Relaxed point defects in HfSnO3 (R-3)

Each is one defect in a periodic cell, named by the atoms that it adds and removes. Nearby atoms may have rearranged, and its site needn't be the most stable one. Unless it was free, the lattice is the bulk crystal's, which may come from another functional.

One interstitial O atom (Hf12O37Sn12, charge -1, atomic moments summing to 0.8 μB), loosely relaxed in r2SCAN+rVV10:
61
Lattice="-2.6881 -7.7599 6.7955 -8.0643 1.552 6.7955 -8.0643 -1.552 -6.7955" pbc="T T T"
Sn -8.066 -1.552 -4.55
Sn -8.136 -4.627 -2.16
O -12.525 -3.025 -1.054
O -4.408 -1.66 -1.073
O -9.879 -1.607 -1.055
O -9.87 -7.648 -1.048
O -9.963 -4.617 -1.024
O -7.198 -3.081 -1.037
Hf -5.399 -3.054 -0.041
Hf -13.426 -1.491 0.005
Hf -8.104 -1.529 0.037
Hf -2.711 -1.505 -0.032
Hf -10.78 -6.162 0.088
Hf -10.786 -3.07 0.092
O -8.889 0.065 1.045
O -8.996 -6.214 1.139
O -6.198 -4.632 1.117
O -3.588 -3.09 1.084
O -14.321 -2.98 1.11
O -6.319 -1.578 1.1
O -0.932 -1.572 1.131
O -11.682 -1.522 1.121
O -14.3 0.028 1.11
O -3.537 0.017 1.124
O -11.671 -7.664 1.187
O -11.637 -4.622 1.171
O -9.034 -3.024 1.171
Sn -13.565 -4.656 2.218
Sn -8.021 -4.603 2.23
Sn -10.69 0.105 2.208
Sn -5.423 0.061 2.175
Sn -8.315 -7.306 4.484
Sn -13.453 -7.752 4.609
Sn -5.358 -3.089 4.631
Sn -10.761 -3.07 4.724
O -9.349 -5.548 5.113
O -10.054 -7.866 5.649
O -15.321 -7.698 5.692
O -12.541 -6.091 5.651
O -6.975 -6.097 5.676
O -15.267 -4.682 5.727
O -12.695 -3.099 5.703
O -7.265 -3.037 5.662
O -9.772 -1.421 5.735
O -7.128 0.009 5.723
O -4.494 -7.712 5.763
O -4.439 -4.665 5.763
Hf -10.728 -6.151 6.632
Hf -8.128 -4.647 6.626
O -10.228 -4.003 6.557
Hf -16.176 -6.17 6.824
Hf -13.501 -4.645 6.822
Hf -5.381 -6.168 6.877
Hf -8.032 -1.484 6.857
O -8.997 -6.14 7.817
O -14.426 -6.157 7.889
O -6.366 -4.675 7.852
O -11.905 -4.942 8.077
O -8.585 -3.031 8.094
Sn -10.665 -3.263 8.474
Sn -10.765 -6.146 11.433

O in place of one Hf atom (Hf11O37Sn12, charge +2), loosely relaxed in r2SCAN+rVV10:
60
Lattice="-2.6881 -7.7599 6.7955 -8.0643 1.552 6.7955 -8.0643 -1.552 -6.7955" pbc="T T T"
Sn -8.058 -1.609 -4.601
Sn -8.133 -4.744 -2.147
O -7.216 -3.234 -1.215
O -10.081 -1.522 -1.24
O -4.506 -1.523 -1.168
O -9.861 -7.67 -1.031
O -9.847 -4.593 -0.914
O -12.366 -3.077 -0.921
O -8.987 -1.373 -0.387
Hf -5.678 -2.955 -0.044
Hf -2.743 -1.606 -0.01
Hf -10.756 -6.139 0.117
Hf -13.335 -1.622 0.068
Hf -10.405 -3.018 0.331
O -3.66 -3.115 0.974
O -6.201 -4.692 1.111
O -14.372 -3.065 1.132
O -0.965 -1.621 1.072
O -3.514 0.004 1.105
O -11.672 -7.681 1.171
O -8.989 -6.376 1.19
O -11.57 -4.595 1.202
O -11.59 -1.529 1.219
O -6.17 -1.549 1.226
O -14.22 -0.039 1.16
O -9.09 0.089 1.175
O -9 -3.43 1.667
Sn -13.486 -4.687 2.147
Sn -5.377 0.052 2.063
Sn -7.903 -4.981 2.233
Sn -10.823 0.162 2.195
Sn -13.688 -7.548 4.443
Sn -7.853 -7.617 4.575
Sn -10.811 -3.075 4.64
Sn -5.258 -3.028 4.753
O -9.715 -7.539 5.236
O -12.572 -6.214 5.59
O -9.866 -4.737 5.648
O -15.325 -7.782 5.705
O -4.53 -7.754 5.716
O -7.034 -6.095 5.66
O -15.221 -4.784 5.669
O -7.204 -3.096 5.697
O -12.693 -3.034 5.66
O -9.802 -1.465 5.666
O -4.411 -4.675 5.782
O -7.062 -0.046 5.752
Hf -10.751 -6.525 6.586
Hf -8.126 -4.656 6.718
Hf -13.381 -4.621 6.704
Hf -16.15 -6.25 6.808
Hf -5.329 -6.194 6.84
Hf -8.06 -1.531 6.781
O -11.621 -4.794 7.717
O -9.008 -6.231 7.762
O -8.92 -3.119 7.837
O -14.382 -6.086 7.868
O -6.352 -4.721 7.882
Sn -10.815 -3.173 8.782
Sn -10.71 -6.193 11.522

Sn in place of one O atom (Hf12O35Sn13, charge +2), loosely relaxed in r2SCAN+rVV10:
60
Lattice="-2.6881 -7.7599 6.7955 -8.0643 1.552 6.7955 -8.0643 -1.552 -6.7955" pbc="T T T"
Sn -8.3 -1.474 -4.542
Sn -8.049 -4.607 -2.178
O -12.415 -3.154 -1.268
O -9.878 -4.675 -1.051
O -4.489 -1.58 -1.05
O -7.161 -3.035 -1.03
O -9.853 -1.571 -1.017
Hf -13.382 -1.641 -0.499
Hf -10.743 -6.237 0.007
Hf -10.708 -3.134 0.03
Hf -8.058 -1.525 0.045
Hf -2.736 -1.527 0.017
Hf -5.397 -3.081 0.069
O -14.286 -2.847 1.049
O -11.839 -1.637 1.017
O -11.749 -7.652 1.129
O -8.977 -6.313 1.105
O -11.592 -4.673 1.085
O -6.225 -4.667 1.118
O -9.012 -3.024 1.14
O -3.622 -3.03 1.129
O -6.314 -1.568 1.14
O -0.959 -1.559 1.115
O -3.538 0.035 1.115
O -8.866 0.055 1.126
Sn -13.408 -4.706 2.192
Sn -8.066 -4.679 2.234
Sn -10.67 0.06 2.167
Sn -5.378 0.052 2.22
Sn -13.595 -1.28 2.512
Sn -5.403 -3.251 4.513
Sn -13.295 -7.722 4.578
Sn -8.085 -7.726 4.633
Sn -10.775 -3.048 4.606
O -15.261 -7.707 5.634
O -7.188 0.003 5.621
O -9.938 -7.741 5.714
O -4.587 -7.749 5.704
O -12.478 -6.117 5.711
O -7.154 -6.091 5.683
O -4.407 -4.757 5.669
O -15.188 -4.711 5.703
O -9.819 -4.644 5.721
O -12.616 -3.062 5.739
O -9.827 -1.455 5.73
O -17.884 -6.276 5.831
O -7.166 -3.013 5.757
Hf -10.707 -6.158 6.802
Hf -5.416 -6.198 6.777
Hf -16.053 -6.14 6.754
Hf -13.383 -4.616 6.817
Hf -8.059 -4.585 6.794
Hf -8.093 -1.483 6.805
O -14.343 -6.159 7.883
O -8.959 -6.103 7.892
O -11.661 -4.681 7.909
O -6.291 -4.678 7.873
O -8.854 -3.032 7.909
Sn -10.72 -3.069 9.019
Sn -10.849 -6.13 11.361

Sn in place of one O atom (Hf12O35Sn13, charge -5, atomic moments summing to 0.6 μB), loosely relaxed in r2SCAN+rVV10:
60
Lattice="-2.6881 -7.7599 6.7955 -8.0643 1.552 6.7955 -8.0643 -1.552 -6.7955" pbc="T T T"
Sn -8.366 -2.871 -3.28
O -10.294 -4.709 -1.31
O -12.603 -3.188 -1.256
O -7.11 -2.785 -1.235
O -4.319 -1.625 -1.155
O -9.818 -1.539 -1.017
Hf -5.425 -3.104 -0.269
Hf -10.725 -3.171 -0.175
Hf -13.473 -1.74 -0.18
Hf -10.768 -6.209 -0.104
Hf -2.708 -1.649 0.128
Hf -8.056 -1.512 0.064
O -8.892 -6.179 0.782
O -6.263 -4.69 0.811
O -11.773 -1.746 0.899
O -11.553 -4.634 1.046
O -14.362 -3.263 1.008
O -9.001 -3.146 0.966
O -3.743 -3.146 1.068
O -6.24 -1.698 1.063
O -11.734 -7.413 1.227
O -3.546 -0.097 1.235
O -8.67 -0.022 1.281
Sn -8.018 -4.722 2.009
Sn -13.324 -4.671 2.228
Sn -11.115 -0.089 2.302
Sn -5.424 -0.131 2.259
Sn -14.147 -0.258 2.365
Sn -10.275 -7.41 3.428
Sn -7.279 -7.665 4.198
Sn -12.994 -7.79 4.285
Sn -5.464 -3.33 4.582
Sn -10.645 -3.195 4.584
O -15.014 -5.042 5.421
O -15.736 -7.913 5.571
O -12.543 -3.137 5.563
O -10.081 -7.72 5.734
O -18.005 -6.293 5.747
O -12.368 -6.19 5.685
O -4.535 -4.848 5.7
O -7.305 -3.199 5.693
O -9.851 -1.593 5.747
O -9.794 -4.743 5.8
O -7.321 -0.142 5.811
O -6.999 -6.141 5.863
O -4.489 -7.824 5.952
Hf -16.071 -6.222 6.525
Hf -13.451 -4.725 6.591
Hf -8.028 -4.765 6.836
Hf -8.133 -1.676 6.933
Hf -10.753 -6.254 6.951
Hf -5.317 -6.253 7.054
O -14.346 -6.233 7.711
O -11.752 -4.695 7.89
O -8.931 -6.228 7.986
O -6.309 -4.704 8.017
O -8.932 -3.249 7.989
O -9.168 -0.425 8.066
Sn -10.843 -3.128 9.003
Sn -10.863 -6.315 11.486

Sn in place of one Hf atom (Hf11O36Sn13, charge -2), loosely relaxed in r2SCAN+rVV10:
60
Lattice="-2.6881 -7.7599 6.7955 -8.0643 1.552 6.7955 -8.0643 -1.552 -6.7955" pbc="T T T"
Sn -8.061 -1.56 -4.62
Sn -8.041 -4.671 -2.229
O -10.09 -1.658 -1.268
O -7.047 -3.193 -1.154
O -9.921 -4.665 -1.12
O -4.453 -1.601 -1.102
O -12.567 -3.123 -1.049
Hf -2.695 -1.565 -0.058
Hf -10.753 -6.195 -0.036
Hf -10.719 -3.088 0.002
Hf -5.406 -3.081 0.02
Hf -13.419 -1.569 -0.019
Sn -8.081 -1.541 0.092
O -11.661 -4.699 1.033
O -3.542 -3.085 1.032
O -11.665 -7.716 1.063
O -9.031 -6.315 1.096
O -6.198 -4.663 1.118
O -14.386 -3.031 1.101
O -11.689 -1.609 1.089
O -0.921 -1.592 1.051
O -14.276 -0.02 1.08
O -3.449 -0.003 1.085
O -9.131 -3.326 1.238
O -6.042 -1.615 1.252
O -9.04 0.314 1.378
Sn -13.44 -4.66 2.177
Sn -5.267 0.031 2.238
Sn -8.059 -4.775 2.255
Sn -10.87 0.058 2.288
Sn -13.482 -7.735 4.56
Sn -8.052 -7.717 4.551
Sn -10.779 -3.123 4.613
Sn -5.386 -3.114 4.591
O -9.816 -7.528 5.595
O -4.438 -4.747 5.644
O -15.332 -7.757 5.684
O -4.541 -7.758 5.654
O -17.887 -6.156 5.682
O -12.52 -6.169 5.742
O -7.113 -6.135 5.694
O -15.199 -4.728 5.694
O -12.6 -3.103 5.707
O -7.238 -3.11 5.69
O -9.794 -1.493 5.66
O -7.126 -0.064 5.676
O -9.853 -4.653 5.768
Hf -16.129 -6.212 6.791
Hf -5.361 -6.206 6.775
Hf -8.086 -4.672 6.783
Hf -13.425 -4.644 6.798
Hf -8.058 -1.553 6.785
Hf -10.769 -6.261 6.858
O -14.416 -6.1 7.915
O -8.967 -6.144 7.923
O -6.292 -4.708 7.861
O -11.661 -4.628 7.859
O -8.851 -3.093 7.903
Sn -10.733 -3.091 8.97
Sn -10.734 -6.204 11.367
